Relaxed structures: YPbPI2

In YPbPI2, every P atom was replaced by N, As or Sb. Each began in the structure of YPbPI2, and the atoms and the lattice relaxed within its symmetry.

YPbAsI2 (P-6m2), held on the lattice of YPbPI2, relaxed in rVV10:
{"group": "P-6m2", "cell": {"a": 4.537, "c": 11.944}, "sites": [["As", "1e", "2/3", "1/3", 0], ["I", "2i", "2/3", "1/3", 0.3261], ["Pb", "1d", "1/3", "2/3", 0.5], ["Y", "1a", 0, 0, 0]]}
